Relaxed point defects in Lu3CuGeS7 (P63)

Each is one defect in a periodic cell, named by the atoms that it adds and removes. Nearby atoms may have rearranged, and its site needn't be the most stable one. Unless it was free, the lattice is the bulk crystal's, which may come from another functional.

Cu in place of one Lu atom (Cu5Ge4Lu11S28, charge -2), loosely relaxed in r2SCAN:
48
Lattice="9.5959 0 0 4.7979 8.3103 0 0 0 11.8775" pbc="T T T"
Lu 7.477 6.939 0.006
S 7.536 0.88 0.275
S 1.927 1.12 0.424
S 4.891 6.17 0.41
Cu 9.578 0.108 0.5
S 11.198 4.327 1.458
S 9.708 7.446 1.492
S 7.633 4.664 1.561
S 4.781 2.763 1.687
Ge 9.513 5.422 2.413
Lu 6.93 1.328 2.78
Lu 2.446 1.753 2.89
Lu 5.184 5.319 2.91
S 9.452 2.168 3.439
S 12.538 7.116 3.357
S 6.771 7.395 3.394
Cu 14.373 8.288 3.625
S 4.681 0.788 4.395
S 3.224 3.947 4.422
S 6.656 3.591 4.502
S 9.593 5.516 4.658
Ge 4.821 2.753 5.427
Lu 11.902 6.632 5.879
Lu 7.536 7.028 5.896
Lu 9.301 2.986 5.961
S 1.875 1.235 6.33
S 4.939 6.148 6.307
S 7.645 0.966 6.489
Cu 0.04 0.028 6.568
S 11.217 4.433 7.399
S 9.748 7.561 7.377
S 7.766 4.711 7.465
S 4.816 2.764 7.648
Ge 9.588 5.599 8.402
Lu 2.482 1.706 8.874
Lu 5.078 5.325 8.851
Lu 7.006 1.339 9.097
S 12.591 7.067 9.305
S 6.783 7.337 9.294
S 9.538 2.205 9.363
Cu 0.019 0.004 9.478
S 4.642 0.786 10.365
S 6.574 3.702 10.418
S 3.148 3.911 10.37
S 9.602 5.58 10.594
Cu 10.627 3.339 11.126
Ge 4.807 2.769 11.349
Lu 11.882 6.601 11.876

Cu in place of one Lu atom (Cu5Ge4Lu11S28, charge -1, atomic moments summing to 0.8 μB), loosely relaxed in r2SCAN:
48
Lattice="9.5959 0 0 4.7979 8.3103 0 0 0 11.8775" pbc="T T T"
Lu 7.476 6.978 -0.001
S 7.531 0.891 0.257
S 1.813 1.244 0.417
S 4.897 6.185 0.401
Cu 9.569 0.096 0.519
S 11.208 4.364 1.467
S 7.633 4.682 1.521
S 9.703 7.476 1.47
S 4.757 2.769 1.688
Ge 9.481 5.462 2.404
Lu 6.906 1.323 2.773
Lu 2.444 1.775 2.947
Lu 5.188 5.328 2.919
S 9.44 2.168 3.403
S 12.532 7.112 3.351
S 6.777 7.417 3.357
Cu 14.367 8.287 3.6
S 4.688 0.78 4.408
S 3.236 3.955 4.435
S 6.669 3.589 4.484
S 9.606 5.519 4.638
Ge 4.84 2.75 5.424
Lu 9.29 2.989 5.909
Lu 11.923 6.629 5.892
Lu 7.555 7.022 5.876
S 1.883 1.23 6.299
S 4.965 6.152 6.286
S 7.664 0.97 6.51
Cu 0.053 0.028 6.565
S 11.23 4.4 7.378
S 9.755 7.525 7.407
S 7.771 4.688 7.457
S 4.839 2.754 7.643
Ge 9.604 5.539 8.394
Lu 2.522 1.698 8.818
Lu 5.086 5.312 8.83
Lu 7.003 1.337 9.113
S 12.605 7.068 9.294
S 6.798 7.325 9.302
S 9.578 2.204 9.42
Cu 0.035 0.002 9.526
S 4.622 0.775 10.371
S 6.565 3.697 10.423
S 3.145 3.9 10.357
S 9.622 5.475 10.615
Ge 4.798 2.767 11.349
Cu 10.496 3.297 11.333
Lu 11.891 6.626 11.853

Cu in place of one Ge atom (Cu5Ge3Lu12S28, charge -3), relaxed in r2SCAN:
48
Lattice="9.5959 0 0 4.7979 8.3103 0 0 0 11.8775" pbc="T T T"
Lu 9.297 3.105 0.188
Lu 11.827 6.526 0.185
Lu 7.632 6.98 0.227
S 1.868 1.199 0.323
S 4.899 6.131 0.349
S 7.647 0.99 0.355
Cu 0.02 0.017 0.521
S 11.297 4.297 1.488
S 7.65 4.671 1.53
S 9.821 7.648 1.508
S 4.795 2.764 1.662
Cu 9.589 5.536 2.348
Lu 6.774 1.174 2.82
Lu 2.428 1.873 2.793
Lu 5.201 5.281 2.813
S 9.408 2.166 3.298
S 12.589 7.045 3.314
S 6.786 7.397 3.276
Cu 4.793 8.294 3.484
S 4.563 0.788 4.419
S 3.213 3.962 4.424
S 6.633 3.553 4.457
S 9.593 5.54 4.667
Ge 4.795 2.758 5.429
Lu 9.267 3.095 5.818
Lu 11.837 6.504 5.806
Lu 7.621 7.021 5.805
S 7.622 0.954 6.341
S 4.943 6.143 6.336
S 1.837 1.233 6.362
Cu 9.606 0.024 6.527
S 11.198 4.359 7.449
S 9.79 7.549 7.446
S 7.748 4.738 7.476
S 4.79 2.76 7.641
Ge 9.591 5.559 8.427
Lu 6.903 1.243 8.898
Lu 2.431 1.706 8.92
Lu 5.108 5.357 8.895
S 9.442 2.18 9.392
S 12.546 7.065 9.405
S 6.784 7.349 9.417
Cu 4.786 8.286 9.531
S 4.643 0.786 10.336
S 3.197 3.919 10.322
S 6.619 3.605 10.362
S 9.594 5.544 10.659
Ge 4.808 2.764 11.318

Cu in place of one Ge atom (Cu5Ge3Lu12S28, charge -2, atomic moments summing to 0.8 μB), relaxed in r2SCAN:
48
Lattice="9.5959 0 0 4.7979 8.3103 0 0 0 11.8775" pbc="T T T"
Lu 9.286 3.047 0.087
Lu 11.848 6.52 0.125
Lu 7.623 7.03 0.11
S 1.829 1.206 0.338
S 7.628 0.937 0.384
S 4.919 6.1 0.382
Cu 4.806 8.286 0.519
S 11.227 4.282 1.475
S 7.748 4.735 1.487
S 9.792 7.634 1.485
S 4.81 2.791 1.68
Cu 9.631 5.578 2.433
Lu 2.42 1.855 2.831
Lu 6.784 1.175 2.877
Lu 5.182 5.314 2.885
S 9.391 2.166 3.299
S 12.586 7.038 3.324
S 6.786 7.401 3.296
Cu 4.79 8.295 3.49
S 4.56 0.788 4.431
S 3.2 3.962 4.433
S 6.635 3.563 4.462
S 9.6 5.548 4.714
Ge 4.793 2.764 5.428
Lu 9.278 3.076 5.835
Lu 11.865 6.514 5.839
Lu 7.618 7.036 5.834
S 7.62 0.951 6.326
S 1.829 1.24 6.348
S 4.957 6.14 6.322
Cu 9.604 0.02 6.518
S 11.209 4.356 7.452
S 7.755 4.736 7.476
S 9.803 7.556 7.456
S 4.793 2.764 7.64
Ge 9.6 5.559 8.417
Lu 6.876 1.225 8.878
Lu 2.431 1.735 8.894
Lu 5.119 5.347 8.879
S 9.424 2.17 9.349
S 12.558 7.058 9.385
S 6.783 7.36 9.367
Cu 4.788 8.285 9.517
S 3.197 3.929 10.342
S 4.615 0.789 10.35
S 6.628 3.586 10.386
S 9.6 5.535 10.64
Ge 4.802 2.766 11.337

Ge in place of one S atom (Cu4Ge5Lu12S27, charge -2), loosely relaxed in r2SCAN:
48
Lattice="9.5959 0 0 4.7979 8.3103 0 0 0 11.8775" pbc="T T T"
Lu 7.502 6.976 0.073
S 7.597 0.876 0.251
S 4.866 6.122 0.302
S 1.813 1.208 0.422
Cu 14.381 8.3 0.55
Ge 7.519 4.429 1.533
S 11.266 4.365 1.518
S 9.786 7.472 1.486
S 4.731 2.727 1.681
Ge 9.45 5.423 2.454
Lu 6.951 1.46 2.773
Lu 5.084 5.347 2.852
Lu 2.477 1.798 2.95
S 6.819 7.387 3.322
S 12.572 7.177 3.362
S 9.517 2.177 3.452
Cu 4.842 8.297 3.61
S 4.703 0.847 4.393
S 6.65 3.704 4.362
S 3.219 3.977 4.47
S 9.703 5.595 4.747
Ge 4.887 2.819 5.436
Lu 7.59 7.043 5.839
Lu 9.347 3.059 5.94
Lu 11.949 6.627 5.886
S 1.89 1.24 6.333
S 4.981 6.168 6.344
S 7.646 1.015 6.366
Cu 0.037 0.055 6.512
S 11.245 4.4 7.437
S 7.775 4.758 7.449
S 9.789 7.595 7.421
S 4.779 2.767 7.684
Ge 9.619 5.589 8.411
Lu 6.828 1.236 8.896
Lu 2.448 1.728 8.87
Lu 5.098 5.323 8.889
S 9.423 2.173 9.248
S 12.539 7.039 9.274
S 6.755 7.364 9.345
Cu 14.355 8.291 9.443
S 4.573 0.755 10.388
S 6.589 3.579 10.402
S 3.141 3.92 10.366
S 9.506 5.493 10.642
Ge 4.757 2.747 11.352
Lu 9.308 2.963 11.845
Lu 11.847 6.495 11.848

Ge in place of one S atom (Cu4Ge5Lu12S27, charge -1, atomic moments summing to 0.6 μB), loosely relaxed in r2SCAN:
48
Lattice="9.5959 0 0 4.7979 8.3103 0 0 0 11.8775" pbc="T T T"
Lu 7.489 7.038 0.043
S 7.601 0.876 0.278
S 4.897 6.13 0.306
S 1.823 1.216 0.409
Cu 14.386 8.305 0.556
S 11.277 4.375 1.505
S 9.771 7.47 1.466
Ge 7.505 4.389 1.607
S 4.749 2.727 1.687
Ge 9.492 5.441 2.459
Lu 6.925 1.374 2.809
Lu 2.469 1.796 2.945
Lu 5.064 5.365 2.865
S 6.801 7.394 3.319
S 9.484 2.188 3.414
S 12.565 7.153 3.368
Cu 4.823 8.309 3.6
S 4.68 0.824 4.406
S 6.65 3.681 4.404
S 3.205 3.974 4.467
S 9.688 5.585 4.729
Ge 4.849 2.8 5.416
Lu 7.575 7.049 5.848
Lu 9.327 3.044 5.935
Lu 11.946 6.623 5.91
S 1.876 1.252 6.313
S 4.98 6.171 6.332
S 7.638 1 6.36
Cu 0.034 0.056 6.506
S 11.224 4.405 7.446
S 9.773 7.577 7.44
S 7.759 4.747 7.453
S 4.81 2.782 7.652
Ge 9.589 5.576 8.414
Lu 2.465 1.737 8.847
Lu 6.851 1.244 8.899
Lu 5.11 5.333 8.883
S 9.438 2.179 9.255
S 12.554 7.049 9.265
S 6.769 7.377 9.334
Cu 14.368 8.297 9.445
S 4.589 0.77 10.38
S 6.609 3.599 10.425
S 3.159 3.922 10.36
S 9.538 5.513 10.64
Ge 4.772 2.755 11.355
Lu 9.335 2.922 11.845
Lu 11.869 6.513 11.828

Ge in place of one Lu atom (Cu4Ge5Lu11S28, charge +1), loosely relaxed in r2SCAN:
48
Lattice="9.5959 0 0 4.7979 8.3103 0 0 0 11.8775" pbc="T T T"
S 1.938 1.178 0.372
S 7.787 1.193 0.448
S 5.017 6.164 0.387
Cu 9.617 0.06 0.567
S 9.964 7.516 1.426
S 11.275 4.268 1.475
S 7.826 4.744 1.475
S 4.844 2.757 1.74
Ge 9.741 5.517 2.419
Lu 2.452 1.768 2.876
Lu 5.082 5.305 2.95
Lu 6.914 1.265 3.018
S 12.613 7.066 3.347
S 6.837 7.32 3.297
S 9.465 2.134 3.422
Cu 4.86 8.255 3.571
S 4.586 0.764 4.455
S 6.622 3.595 4.499
S 3.171 3.933 4.461
S 9.613 5.532 4.638
Ge 4.78 2.752 5.44
Lu 9.297 2.992 5.897
Lu 11.934 6.518 5.861
Lu 7.557 7.096 5.873
S 7.607 0.93 6.297
S 4.964 6.159 6.271
S 1.825 1.245 6.419
Cu 9.596 0.031 6.594
S 11.206 4.359 7.444
S 7.749 4.734 7.42
S 9.801 7.534 7.424
S 4.768 2.771 7.662
Ge 9.576 5.539 8.375
Lu 6.792 1.183 8.795
Lu 5.087 5.381 8.798
Lu 2.431 1.747 8.956
S 12.56 7.046 9.329
S 6.753 7.383 9.297
S 9.36 2.185 9.407
Cu 9.56 0.004 9.57
S 6.543 3.572 10.346
S 4.637 0.734 10.406
S 3.219 3.952 10.399
S 9.537 5.483 10.61
Ge 4.74 2.698 11.428
Ge 8.572 3.26 11.471
Lu 12.014 6.332 11.838
Lu 7.601 7.12 11.863

Ge in place of one Cu atom (Cu3Ge5Lu12S28, charge +3), loosely relaxed in r2SCAN:
48
Lattice="9.5959 0 0 4.7979 8.3103 0 0 0 11.8775" pbc="T T T"
S 7.755 0.881 0.487
S 1.694 1.161 0.499
S 4.962 6.274 0.474
Ge 4.805 8.309 1.347
S 11.177 4.33 1.447
S 9.836 7.53 1.444
S 7.739 4.755 1.473
S 4.791 2.761 1.725
Ge 9.588 5.548 2.437
Lu 6.775 1.238 3.042
Lu 5.172 5.248 3.036
Lu 2.479 1.831 3.053
S 9.397 2.18 3.322
S 12.579 7.026 3.305
S 6.811 7.385 3.308
Cu 4.796 8.286 3.717
S 4.571 0.765 4.479
S 6.654 3.563 4.513
S 3.2 3.976 4.476
S 9.592 5.534 4.647
Ge 4.8 2.761 5.451
Lu 9.241 3.001 5.91
Lu 11.935 6.512 5.885
Lu 7.57 7.089 5.906
S 7.596 0.906 6.213
S 1.804 1.277 6.209
S 4.996 6.136 6.205
Cu 9.601 0.012 6.401
S 11.213 4.35 7.398
S 7.745 4.733 7.43
S 9.814 7.551 7.397
S 4.79 2.762 7.651
Ge 9.597 5.551 8.321
Lu 6.824 1.191 8.768
Lu 2.425 1.798 8.758
Lu 5.159 5.314 8.763
S 9.398 2.165 9.221
S 6.785 7.397 9.224
S 12.591 7.039 9.255
Cu 4.79 8.293 9.373
S 4.571 0.774 10.413
S 6.642 3.56 10.441
S 3.199 3.957 10.413
S 9.599 5.543 10.538
Ge 4.797 2.758 11.387
Lu 9.215 3.132 11.724
Lu 11.854 6.423 11.73
Lu 7.695 7.056 11.723

Ge in place of one Cu atom (Cu3Ge5Lu12S28, charge +1), loosely relaxed in r2SCAN:
48
Lattice="9.5959 0 0 4.7979 8.3103 0 0 0 11.8775" pbc="T T T"
S 7.652 0.898 0.324
S 1.764 1.234 0.329
S 4.973 6.172 0.315
Ge 4.807 8.307 1.34
S 11.172 4.335 1.445
S 9.835 7.524 1.447
S 7.749 4.765 1.475
S 4.794 2.76 1.71
Ge 9.594 5.549 2.464
Lu 6.827 1.22 2.957
Lu 2.448 1.787 2.966
Lu 5.149 5.294 2.962
S 9.414 2.208 3.395
S 12.55 7.025 3.397
S 6.815 7.361 3.386
Cu 14.381 8.295 3.773
S 4.593 0.768 4.446
S 3.193 3.946 4.445
S 6.637 3.569 4.474
S 9.603 5.543 4.676
Ge 4.799 2.755 5.427
Lu 9.264 2.989 5.922
Lu 11.947 6.548 5.916
Lu 7.549 7.079 5.916
S 7.606 0.929 6.306
S 1.824 1.263 6.296
S 4.98 6.12 6.284
Cu 0.012 0.007 6.458
S 11.215 4.358 7.406
S 7.748 4.726 7.438
S 9.801 7.553 7.41
S 4.792 2.759 7.642
Ge 9.594 5.552 8.335
Lu 6.833 1.212 8.831
Lu 2.432 1.791 8.821
Lu 5.149 5.32 8.819
S 9.402 2.173 9.226
S 12.586 7.037 9.241
S 6.79 7.39 9.227
Cu 4.792 8.295 9.373
S 4.577 0.774 10.397
S 6.635 3.566 10.408
S 3.196 3.955 10.389
S 9.598 5.539 10.555
Ge 4.797 2.763 11.377
Lu 9.202 3.075 11.729
Lu 11.899 6.45 11.728
Lu 7.648 7.085 11.73

Ge in place of one Cu atom (Cu3Ge5Lu12S28, charge +2, atomic moments summing to 0.7 μB), loosely relaxed in r2SCAN:
48
Lattice="9.5959 0 0 4.7979 8.3103 0 0 0 11.8775" pbc="T T T"
S 7.714 0.885 0.402
S 1.718 1.19 0.413
S 4.966 6.233 0.392
Ge 4.806 8.306 1.319
S 11.174 4.332 1.448
S 9.834 7.527 1.447
S 7.743 4.76 1.476
S 4.793 2.761 1.717
Ge 9.59 5.549 2.453
Lu 6.809 1.238 3.002
Lu 2.466 1.801 3.014
Lu 5.16 5.271 3.001
S 9.409 2.199 3.368
S 12.558 7.024 3.353
S 6.817 7.368 3.356
Cu 4.791 8.289 3.711
S 4.586 0.767 4.463
S 6.644 3.569 4.496
S 3.196 3.96 4.462
S 9.597 5.539 4.664
Ge 4.799 2.759 5.44
Lu 9.247 2.997 5.917
Lu 11.942 6.523 5.895
Lu 7.565 7.087 5.912
S 1.813 1.271 6.249
S 4.989 6.128 6.241
S 7.599 0.915 6.253
Cu 0.007 0.009 6.427
S 11.213 4.352 7.404
S 7.745 4.732 7.438
S 9.812 7.551 7.405
S 4.791 2.761 7.648
Ge 9.597 5.552 8.331
Lu 6.826 1.199 8.794
Lu 2.428 1.796 8.784
Lu 5.152 5.316 8.787
S 9.399 2.17 9.228
S 6.787 7.394 9.23
S 12.588 7.038 9.257
Cu 4.79 8.294 9.364
S 4.575 0.774 10.407
S 6.638 3.563 10.426
S 3.195 3.955 10.404
S 9.597 5.542 10.55
Ge 4.797 2.761 11.383
Lu 9.209 3.108 11.732
Lu 11.873 6.435 11.739
Lu 7.674 7.071 11.733

Lu in place of one Cu atom (Cu7Ge8Lu25S56, charge +2), relaxed in r2SCAN:
96
Lattice="9.5959 0 -5.9388 -9.5959 0 -5.9388 0 16.6205 -5.9388" pbc="T T T"
Lu 0.006 16.617 -16.138
Lu 0.358 13.441 -14.88
S -1.75 15.429 -14.466
S 1.902 15.699 -14.45
Cu -0.015 16.567 -13.409
S -0.204 9.085 -13.345
S 1.852 11.868 -13.316
S -1.605 12.262 -13.346
S -4.745 13.838 -13.151
S 4.744 13.837 -13.152
S -0.001 5.586 -13.141
Ge 0.002 11.062 -12.366
Lu -0.35 3.114 -12.014
Lu 7.088 14.759 -12.035
Lu -6.753 15.354 -12.023
Lu 2.372 6.542 -11.896
Lu -2.059 7.097 -11.889
Lu -5.115 11.29 -11.915
Lu 4.487 11.274 -11.91
Lu -2.427 14.847 -11.903
Lu 2.759 15.401 -11.9
S 2.815 9.234 -11.49
S -2.989 9.571 -11.495
S 0.191 14.461 -11.491
Cu -4.796 8.323 -11.296
Cu 4.807 8.306 -11.297
S 1.601 4.321 -10.386
S -1.84 4.692 -10.362
S 0.208 7.504 -10.373
S -3.19 12.684 -10.384
S 6.447 12.672 -10.392
S 2.989 13.041 -10.383
S -6.648 13.054 -10.404
S 5.049 15.841 -10.4
S -4.609 15.856 -10.382
S 0.004 11.073 -10.155
Ge -0.008 5.517 -9.404
Ge 4.829 13.845 -9.428
Ge -4.816 13.855 -9.428
Lu 5.137 5.348 -8.95
Lu 0.333 13.593 -8.975
Lu -2.906 1.279 -8.943
Lu 2.558 1.876 -8.936
Lu -4.491 5.343 -8.935
Lu -7.534 9.512 -8.939
Lu 2.06 9.531 -8.941
Lu -2.366 10.073 -8.941
Lu 7.231 10.057 -8.935
S -1.806 15.368 -8.571
S 1.992 15.685 -8.568
S -0.162 2.074 -8.5
S -6.599 7.055 -8.516
S 2.995 7.054 -8.535
S -2.805 7.375 -8.535
S 6.79 7.38 -8.513
S -4.977 10.499 -8.532
S 4.621 10.5 -8.532
Cu -4.794 8.31 -8.326
Cu 4.796 8.309 -8.326
Cu 0.002 16.606 -8.314
S -5.055 0.779 -7.393
S 4.597 0.777 -7.405
S -2.984 3.574 -7.41
S 6.643 3.575 -7.413
S -6.445 3.942 -7.405
S 3.207 3.974 -7.393
S -0.204 9.102 -7.42
S 1.838 11.919 -7.403
S -1.611 12.275 -7.418
S 0.003 5.521 -7.191
Ge -4.824 2.784 -6.433
Ge 4.817 2.773 -6.433
Ge 0.009 11.088 -6.448
Lu -0.32 3.013 -5.962
Lu 2.368 6.56 -5.975
Lu -2.041 7.093 -5.981
S -1.975 0.927 -5.555
S 1.809 1.252 -5.559
S -4.609 6.117 -5.568
S 4.981 6.133 -5.55
S 2.81 9.251 -5.562
S -2.986 9.558 -5.557
S 7.629 0.935 -5.548
S -7.795 1.234 -5.543
S 0.169 14.443 -5.544
Cu 0.012 0.02 -5.036
S 1.617 4.363 -4.441
S -1.832 4.728 -4.434
S 0.211 7.536 -4.449
S -4.76 2.795 -4.221
S 4.766 2.802 -4.221
S 0.002 11.028 -4.23
Ge 0 5.554 -3.481
Lu -2.752 1.221 -3.032
Lu 2.424 1.792 -3.037
S -0.188 2.174 -2.616

One Cu vacancy (Cu7Ge8Lu24S56, charge -1), relaxed in r2SCAN:
95
Lattice="9.5959 0 -5.9388 -9.5959 0 -5.9388 0 16.6205 -5.9388" pbc="T T T"
Lu 0.304 13.637 -14.979
S -1.808 15.383 -14.48
S 1.972 15.677 -14.488
Cu -0.002 16.617 -14.22
S -0.204 9.1 -13.363
S 1.825 11.916 -13.372
S -1.618 12.268 -13.374
S 0 5.518 -13.138
S -4.814 13.865 -13.139
S 4.808 13.859 -13.14
Ge 0.002 11.099 -12.397
Lu -0.285 2.894 -11.902
Lu 2.365 6.534 -11.934
Lu -2.043 7.072 -11.934
Lu -5.116 11.321 -11.936
Lu 4.485 11.328 -11.929
Lu -2.444 14.878 -11.929
Lu 7.217 14.923 -11.902
Lu -6.942 15.41 -11.897
Lu 2.736 15.394 -11.94
S 2.811 9.256 -11.511
S -2.983 9.556 -11.511
S 0.165 14.433 -11.473
Cu -4.792 8.317 -11.316
Cu 4.797 8.322 -11.315
S 1.633 4.356 -10.399
S -1.82 4.701 -10.399
S 0.212 7.513 -10.397
S -3.191 12.681 -10.399
S 6.426 12.69 -10.398
S -6.638 13.02 -10.389
S 2.976 13.041 -10.387
S -4.617 15.838 -10.395
S 4.998 15.849 -10.399
S 0.003 11.087 -10.177
Ge 0.005 5.518 -9.425
Ge -4.815 13.852 -9.418
Ge 4.807 13.863 -9.417
Lu -2.737 1.228 -9.038
Lu 2.431 1.754 -9.049
Lu -4.467 5.299 -8.962
Lu 5.108 5.302 -8.957
Lu -7.539 9.541 -8.953
Lu 2.049 9.534 -8.961
Lu -2.358 10.08 -8.963
Lu 7.235 10.086 -8.954
Lu 0.309 13.634 -8.918
S -0.169 2.179 -8.543
S -6.602 7.062 -8.54
S 2.99 7.063 -8.536
S -2.804 7.368 -8.542
S 6.785 7.37 -8.539
S -4.971 10.491 -8.533
S 4.62 10.496 -8.542
S -1.812 15.365 -8.538
S 1.984 15.677 -8.527
Cu -0.005 16.612 -8.355
Cu -4.791 8.3 -8.345
Cu 4.799 8.305 -8.345
S -4.974 0.776 -7.432
S 4.554 0.78 -7.436
S -2.955 3.579 -7.43
S 6.611 3.592 -7.411
S 3.163 3.937 -7.437
S -6.396 3.956 -7.423
S -0.206 9.093 -7.427
S 1.834 11.886 -7.425
S -1.628 12.247 -7.424
S 0.002 5.538 -7.206
Ge -4.785 2.757 -6.456
Ge 4.782 2.761 -6.455
Ge -0.001 11.09 -6.452
Lu -0.306 2.984 -5.991
Lu 2.365 6.533 -5.987
Lu -2.043 7.087 -5.99
S 7.646 0.916 -5.584
S -7.818 1.227 -5.596
S -4.615 6.133 -5.564
S 4.981 6.126 -5.568
S 2.816 9.249 -5.564
S -2.988 9.561 -5.564
S 0.172 14.475 -5.582
S -1.985 0.947 -5.521
S 1.808 1.241 -5.527
Cu -0.002 0.003 -5.347
S 1.62 4.364 -4.451
S -1.826 4.725 -4.455
S 0.211 7.527 -4.455
S -4.773 2.771 -4.238
S 4.778 2.772 -4.237
S 0.002 11.064 -4.236
Ge 0.002 5.537 -3.476
Lu -2.744 1.217 -2.958
Lu 2.437 1.747 -2.966
S -0.179 2.183 -2.592
